Relaxed structures from a DFT study of Hf-Si divacancy in HfSi (Pnma)

They can include metastable forms and reference structures, such as a clean host or a free molecule. Learned potentials proposed many of the starting structures, and made any amorphous part.

A periodic cell (47 Hf and 47 Si atoms), relaxed in r2SCAN:
94
Lattice="6.8676 0 10.4524 6.8676 0 -10.4524 6.8676 11.3133 0" pbc="T T T"
Si 13.441 10.372 -8.558
Hf 11.504 8.484 -8.501
Hf 9.042 2.874 -7.177
Hf 9.091 6.599 -7.176
Si 7.201 0.943 -7.105
Si 14.009 8.472 -7.112
Si 10.595 4.694 -5.958
Si 10.595 8.49 -5.953
Hf 5.663 2.825 -5.885
Hf 12.526 6.586 -5.885
Hf 12.53 10.375 -5.885
Hf 8.06 0.943 -4.589
Si 10.057 2.755 -4.605
Hf 8.091 4.699 -4.579
Hf 14.958 8.501 -4.579
Si 16.925 10.444 -4.605
Si 10.014 6.598 -4.505
Si 10.005 10.374 -4.498
Hf 4.635 0.943 -3.265
Hf 11.537 0.943 -3.292
Si 6.577 2.823 -3.344
Hf 11.508 4.709 -3.278
Si 6.578 6.59 -3.344
Si 13.445 6.609 -3.344
Hf 11.502 8.489 -3.261
Si 13.444 10.376 -3.344
Hf 9.11 2.833 -1.986
Hf 9.101 6.594 -1.958
Hf 15.969 6.605 -1.958
Hf 9.096 10.378 -1.95
Hf 15.978 10.367 -1.986
Si 7.177 0.943 -1.889
Si 7.164 4.709 -1.886
Si 14.035 4.723 -1.883
Si 7.167 8.476 -1.883
Si 14.032 8.49 -1.886
Si 3.752 0.943 -0.707
Si 10.599 0.943 -0.748
Hf 5.67 2.831 -0.661
Hf 12.537 2.832 -0.656
Si 3.711 4.693 -0.703
Si 10.595 4.714 -0.732
Hf 5.658 6.59 -0.657
Hf 12.526 6.609 -0.657
Si 10.579 8.506 -0.703
Si 17.462 8.485 -0.731
Hf 12.537 10.368 -0.661
Hf 19.405 10.368 -0.656
Hf 8.083 0.943 0.648
Hf 1.197 0.943 0.661
Si 10.005 2.827 0.718
Hf 8.071 4.704 0.663
Hf 14.948 4.699 0.661
Si 9.999 6.6 0.724
Si 16.866 6.6 0.724
Hf 8.08 8.5 0.661
Hf 14.939 8.495 0.663
Si 16.872 10.372 0.718
Si 3.223 2.751 0.799
Si 10.091 10.449 0.799
Hf 11.496 0.943 1.948
Si 6.478 2.763 1.916
Si 13.441 2.828 1.894
Si 6.583 6.598 1.881
Si 13.451 6.601 1.881
Si 13.346 10.437 1.916
Hf 4.644 4.723 1.96
Hf 11.504 4.716 1.951
Hf 11.512 8.477 1.96
Si 7.099 0.943 3.348
Hf 9.098 2.821 3.263
Si 7.161 4.696 3.323
Si 14.01 4.727 3.34
Hf 9.091 6.6 3.276
Si 14.028 8.504 3.323
Hf 9.042 10.325 3.275
Hf 15.966 10.378 3.263
Si 10.595 0.943 4.495
Si 10.595 4.71 4.499
Si 10.595 8.506 4.494
Hf 5.701 2.859 4.604
Hf 12.526 6.613 4.567
Hf 12.569 10.34 4.604
Hf 8.061 0.943 5.875
Hf 8.075 4.72 5.876
Si 10.014 6.601 5.948
Hf 14.943 8.48 5.876
Si 10.005 2.825 5.954
Si 6.59 2.84 7.124
Si 13.458 10.359 7.124
Hf 11.502 4.71 7.191
Hf 11.508 8.49 7.174
Hf 9.096 2.821 8.502
Si 7.167 0.943 8.57

A periodic cell (47 Hf and 47 Si atoms), relaxed in r2SCAN:
94
Lattice="6.8676 0 10.4524 6.8676 0 -10.4524 6.8676 11.3133 0" pbc="T T T"
Si 13.437 10.371 -8.57
Hf 11.507 8.489 -8.496
Hf 9.098 2.822 -7.203
Hf 9.095 6.598 -7.18
Si 7.167 0.944 -7.123
Si 14.031 8.486 -7.117
Si 10.598 4.707 -5.965
Si 10.602 8.487 -5.953
Hf 5.673 2.83 -5.881
Hf 12.535 6.59 -5.885
Hf 12.541 10.37 -5.881
Hf 8.075 0.944 -4.562
Hf 8.081 4.71 -4.576
Hf 14.948 8.491 -4.576
Si 10.011 2.813 -4.501
Si 10.012 6.597 -4.5
Si 10.019 10.371 -4.497
Si 16.879 10.388 -4.501
Hf 4.647 0.944 -3.275
Hf 11.498 0.944 -3.26
Si 6.578 2.832 -3.343
Hf 11.511 4.708 -3.273
Si 6.58 6.604 -3.339
Si 13.448 6.596 -3.339
Hf 11.505 8.488 -3.252
Si 13.446 10.368 -3.343
Hf 9.084 2.815 -1.954
Hf 9.096 6.597 -1.955
Hf 15.964 6.604 -1.955
Hf 15.952 10.386 -1.954
Si 7.114 0.944 -1.857
Si 7.163 4.715 -1.88
Si 14.052 4.698 -1.883
Si 7.185 8.502 -1.884
Si 14.031 8.485 -1.88
Hf 9.134 10.393 -1.936
Si 10.588 0.944 -0.722
Hf 12.525 2.821 -0.66
Hf 5.649 2.86 -0.68
Si 3.697 4.704 -0.687
Si 10.588 4.704 -0.728
Hf 5.652 6.602 -0.656
Hf 12.519 6.599 -0.656
Si 10.564 8.497 -0.687
Si 17.456 8.497 -0.728
Hf 12.516 10.341 -0.681
Hf 19.392 10.379 -0.66
Hf 1.171 0.944 0.651
Hf 8.073 0.944 0.652
Si 3.221 2.722 0.68
Si 10.001 2.826 0.729
Hf 8.061 4.696 0.658
Hf 14.953 4.707 0.657
Si 9.995 6.585 0.724
Si 16.863 6.616 0.724
Hf 8.085 8.494 0.657
Hf 14.928 8.505 0.658
Si 16.869 10.375 0.729
Si 10.088 10.479 0.68
Si 6.459 2.755 1.904
Si 13.437 2.829 1.883
Hf 4.627 4.709 1.948
Si 6.575 6.596 1.883
Si 13.443 6.604 1.883
Hf 11.494 8.492 1.948
Si 13.327 10.446 1.904
Hf 11.498 0.944 1.96
Hf 11.506 4.712 1.956
Hf 9.098 10.379 3.249
Si 7.138 0.944 3.344
Hf 9.108 2.824 3.268
Si 7.158 4.695 3.31
Si 14.031 4.715 3.336
Hf 9.095 6.603 3.273
Si 14.026 8.506 3.31
Hf 15.976 10.376 3.268
Si 3.749 0.944 4.456
Si 10.61 0.944 4.504
Si 10.602 4.713 4.5
Si 10.598 8.494 4.488
Hf 5.675 2.834 4.59
Hf 12.535 6.611 4.568
Hf 12.543 10.367 4.59
Hf 8.095 0.944 5.881
Hf 8.074 4.707 5.875
Hf 14.941 8.493 5.875
Si 10.019 2.829 5.955
Si 10.012 6.604 5.952
Si 6.595 2.815 7.123
Si 13.463 10.386 7.123
Hf 11.505 4.712 7.201
Hf 11.511 8.493 7.179
Hf 9.134 2.808 8.517
Si 7.208 0.944 8.589

A periodic cell (47 Hf and 47 Si atoms), relaxed in r2SCAN:
94
Lattice="6.8676 0 10.4524 6.8676 0 -10.4524 6.8676 11.3133 0" pbc="T T T"
Si 13.445 10.376 -8.57
Hf 11.512 8.491 -8.497
Hf 9.092 2.83 -7.177
Hf 9.106 6.597 -7.185
Si 7.169 0.947 -7.121
Si 14.031 8.493 -7.115
Si 10.613 4.711 -5.969
Si 10.602 8.487 -5.951
Hf 5.673 2.829 -5.878
Hf 12.543 6.603 -5.88
Hf 12.54 10.374 -5.883
Hf 8.079 0.947 -4.57
Hf 8.083 4.707 -4.579
Hf 14.948 8.489 -4.575
Si 10.023 2.812 -4.505
Si 10.012 6.598 -4.505
Si 10.012 10.369 -4.499
Si 16.881 10.387 -4.5
Hf 4.638 0.95 -3.269
Hf 11.502 0.946 -3.262
Si 6.576 2.825 -3.335
Hf 11.509 4.706 -3.275
Si 6.572 6.593 -3.346
Si 13.444 6.603 -3.339
Hf 11.504 8.486 -3.261
Si 13.446 10.378 -3.341
Hf 9.095 2.826 -1.956
Hf 9.099 6.593 -1.956
Hf 15.969 6.599 -1.957
Hf 9.097 10.377 -1.957
Si 7.166 0.942 -1.875
Si 7.157 4.709 -1.888
Si 14.035 4.714 -1.89
Si 7.164 8.479 -1.888
Si 14.032 8.487 -1.884
Hf 15.964 10.376 -1.947
Si 3.756 0.941 -0.707
Si 10.589 0.953 -0.714
Hf 5.678 2.832 -0.66
Hf 12.539 2.827 -0.654
Si 3.711 4.694 -0.709
Si 10.586 4.706 -0.718
Hf 5.657 6.594 -0.65
Hf 12.522 6.604 -0.655
Si 10.576 8.498 -0.706
Si 17.461 8.487 -0.723
Hf 12.534 10.366 -0.669
Hf 19.403 10.372 -0.659
Hf 1.2 0.948 0.65
Hf 14.955 4.696 0.648
Hf 8.086 0.925 0.661
Si 9.969 2.83 0.749
Hf 8.048 4.699 0.658
Si 9.985 6.586 0.727
Si 16.864 6.604 0.729
Hf 8.079 8.495 0.651
Hf 14.937 8.497 0.667
Si 16.87 10.38 0.731
Si 3.274 2.756 0.799
Si 10.09 10.443 0.778
Si 13.449 2.83 1.887
Hf 4.638 4.765 1.94
Si 6.588 6.6 1.894
Si 13.455 6.595 1.881
Si 13.333 10.463 1.902
Hf 11.516 0.949 1.953
Hf 11.514 4.709 1.954
Hf 11.512 8.479 1.951
Si 7.141 0.956 3.287
Hf 9.073 2.808 3.263
Si 7.116 4.659 3.263
Si 14.034 4.714 3.336
Hf 9.08 6.593 3.276
Si 14.026 8.497 3.309
Hf 9.084 10.373 3.277
Hf 15.97 10.37 3.275
Si 3.76 0.945 4.443
Si 10.601 0.947 4.495
Si 10.589 4.705 4.491
Si 10.598 8.486 4.488
Hf 5.682 2.817 4.574
Hf 12.534 6.605 4.563
Hf 12.545 10.371 4.58
Hf 8.081 0.93 5.877
Si 9.999 2.827 5.947
Hf 8.059 4.715 5.864
Si 10.01 6.598 5.948
Hf 14.936 8.488 5.871
Si 6.585 2.823 7.107
Si 13.445 10.371 7.113
Hf 11.499 4.706 7.191
Hf 11.505 8.487 7.179
Hf 9.098 2.816 8.498
Si 7.166 0.942 8.568

A periodic cell (47 Hf and 47 Si atoms), relaxed in r2SCAN:
94
Lattice="6.8676 0 10.4524 6.8676 0 -10.4524 6.8676 11.3133 0" pbc="T T T"
Si 13.429 10.358 -8.588
Hf 11.498 8.479 -8.517
Hf 9.069 2.811 -7.176
Hf 9.092 6.59 -7.203
Si 7.148 0.928 -7.135
Si 14.015 8.47 -7.131
Si 10.583 4.697 -5.975
Si 10.59 8.477 -5.967
Hf 5.667 2.82 -5.897
Hf 12.524 6.575 -5.906
Hf 12.526 10.358 -5.896
Hf 8.069 0.944 -4.585
Hf 8.075 4.699 -4.587
Hf 14.94 8.483 -4.59
Si 10.004 2.806 -4.513
Si 10.005 6.587 -4.514
Si 10.001 10.36 -4.512
Si 16.871 10.38 -4.515
Si 6.568 6.587 -3.359
Si 13.439 6.594 -3.357
Si 13.439 10.365 -3.356
Hf 4.626 0.923 -3.281
Hf 11.493 0.935 -3.278
Si 6.561 2.817 -3.349
Hf 11.502 4.701 -3.285
Hf 11.495 8.48 -3.275
Hf 9.086 2.82 -1.969
Hf 9.093 6.587 -1.971
Hf 15.966 6.591 -1.975
Hf 9.091 10.366 -1.972
Hf 15.955 10.37 -1.967
Si 7.154 0.939 -1.886
Si 7.152 4.701 -1.891
Si 14.034 4.709 -1.897
Si 7.155 8.469 -1.904
Si 14.022 8.483 -1.895
Si 10.591 0.939 -0.736
Si 3.692 0.976 -0.664
Hf 5.654 2.825 -0.685
Hf 12.542 2.818 -0.667
Si 3.691 4.649 -0.662
Si 10.594 4.702 -0.738
Hf 5.64 6.587 -0.679
Hf 12.523 6.6 -0.67
Si 10.57 8.495 -0.718
Si 17.452 8.486 -0.742
Hf 12.507 10.378 -0.685
Hf 19.394 10.361 -0.675
Hf 1.16 0.909 0.626
Hf 8.082 0.945 0.642
Hf 8.077 4.698 0.65
Hf 8.079 8.49 0.636
Hf 14.941 8.491 0.648
Si 10.005 2.824 0.721
Hf 14.953 4.695 0.654
Si 10.003 6.591 0.71
Si 16.866 6.594 0.693
Si 16.872 10.374 0.715
Si 10.089 10.47 0.778
Hf 11.506 0.949 1.944
Si 6.415 2.75 1.868
Si 13.472 2.819 1.869
Hf 4.624 4.742 1.939
Hf 11.518 4.701 1.941
Si 6.565 6.585 1.857
Si 13.452 6.588 1.859
Hf 11.51 8.474 1.933
Si 13.348 10.428 1.889
Si 7.123 0.933 3.324
Hf 9.085 2.812 3.25
Si 7.139 4.68 3.287
Si 14.027 4.706 3.33
Hf 9.085 6.588 3.251
Si 14.021 8.493 3.296
Hf 9.062 10.364 3.262
Hf 15.966 10.369 3.254
Si 3.741 0.93 4.424
Si 10.597 0.939 4.488
Si 10.592 4.699 4.484
Hf 12.529 6.6 4.548
Si 10.59 8.482 4.469
Hf 5.65 2.821 4.566
Hf 12.53 10.359 4.569
Hf 8.069 0.931 5.86
Hf 8.058 4.703 5.854
Si 10.003 6.593 5.932
Hf 14.928 8.478 5.856
Si 9.998 2.818 5.955
Si 6.576 2.817 7.101
Si 13.437 10.36 7.096
Hf 11.492 4.707 7.184
Hf 11.496 8.475 7.162
Si 7.151 0.926 8.543
Hf 9.092 2.797 8.508
